Relaxed surfaces of SiGe (P63mc)

Miller indices refer to the conventional cell with roughly a = 3.9 Å, c = 6.5 Å. A slab's termination, or an adsorbate's site, needn't be the most stable one. Unless it was free, the lattice is the bulk crystal's, which may come from another functional.

A (10-10) slab (6 Ge and 6 Si atoms), relaxed in RPBE:
12
Lattice="3.974 0 0 0 6.5579 0 0 0 21.9303" pbc="T T F"
Ge 1.987 2.507 6.728
Si 1.987 0.286 7.511
Si 0 3.146 8.032
Ge 0 5.606 8.071
Ge 0 2.411 10.365
Si 0 6.511 10.406
Si 1.987 3.232 11.524
Ge 1.987 5.69 11.566
Ge 1.987 2.327 13.859
Si 1.987 6.425 13.898
Si 0 3.565 14.419
Ge 0 5.786 15.203

A (10-10) slab with CO added as an adsorbate (1 C, 12 Ge, 1 O and 12 Si atoms), relaxed in RPBE with the first 16 atoms held:
26
Lattice="3.974 6.5579 0 -3.974 6.5579 0 0 0 21.9303" pbc="T T F"
Ge -1.987 9.065 5.478
Ge 1.987 9.065 5.478
Si -1.987 6.844 6.261
Si 1.987 6.844 6.261
Si 0 3.146 6.782
Ge 0 5.606 6.821
Si 0 9.704 6.782
Ge 0 12.164 6.821
Ge 0 2.411 9.115
Ge 0 8.969 9.115
Si 0 6.511 9.156
Si 0 13.069 9.156
Ge -1.987 5.69 10.316
Ge 1.987 5.69 10.316
Si -1.987 9.79 10.274
Si 1.987 9.79 10.274
Si -1.925 6.428 12.649
Si 1.924 6.428 12.649
Ge -1.962 8.884 12.574
Ge 1.959 8.885 12.573
Si -0.003 10.108 13.245
Si -0.001 3.49 13.43
Ge 0 12.368 13.845
Ge -0.001 5.909 14.134
C -0.018 2.783 15.16
O -0.036 2.455 16.268

A (10-10) slab with CO added as an adsorbate (1 C, 12 Ge, 1 O and 12 Si atoms), relaxed in RPBE with the first 16 atoms held:
26
Lattice="3.974 6.5579 0 -3.974 6.5579 0 0 0 21.9303" pbc="T T F"
Ge -1.987 9.065 5.478
Ge 1.987 9.065 5.478
Si -1.987 6.844 6.261
Si 1.987 6.844 6.261
Si 0 3.146 6.782
Ge 0 5.606 6.821
Si 0 9.704 6.782
Ge 0 12.164 6.821
Ge 0 2.411 9.115
Ge 0 8.969 9.115
Si 0 6.511 9.156
Si 0 13.069 9.156
Ge -1.987 5.69 10.316
Ge 1.987 5.69 10.316
Si -1.987 9.79 10.274
Si 1.987 9.79 10.274
Si -2.087 6.546 12.598
Si 2.085 6.546 12.598
Ge -2.098 8.997 12.624
Ge 2.096 8.997 12.624
Si -0.001 10.04 13.136
Ge -0.001 5.5 13.406
Ge -0.001 12.271 13.93
Si -0.001 3.099 14.118
C -0.001 6.301 15.284
O -0.001 6.686 16.365

A (10-10) slab with CO added as an adsorbate (1 C, 12 Ge, 1 O and 12 Si atoms), relaxed in RPBE with the first 16 atoms held:
26
Lattice="3.974 6.5579 0 -3.974 6.5579 0 0 0 21.9303" pbc="T T F"
Ge -1.987 9.065 5.478
Ge 1.987 9.065 5.478
Si -1.987 6.844 6.261
Si 1.987 6.844 6.261
Si 0 3.146 6.782
Ge 0 5.606 6.821
Si 0 9.704 6.782
Ge 0 12.164 6.821
Ge 0 2.411 9.115
Ge 0 8.969 9.115
Si 0 6.511 9.156
Si 0 13.069 9.156
Ge -1.987 5.69 10.316
Ge 1.987 5.69 10.316
Si -1.987 9.79 10.274
Si 1.987 9.79 10.274
Si -1.988 6.424 12.648
Si 1.987 6.424 12.648
Ge -1.987 8.882 12.608
Ge 1.987 8.882 12.608
Si 0 3.558 13.172
Si 0 10.117 13.173
Ge 0 5.781 13.949
Ge 0 12.34 13.953
O 1.832 4.5 18.493
C 0.713 4.711 18.554
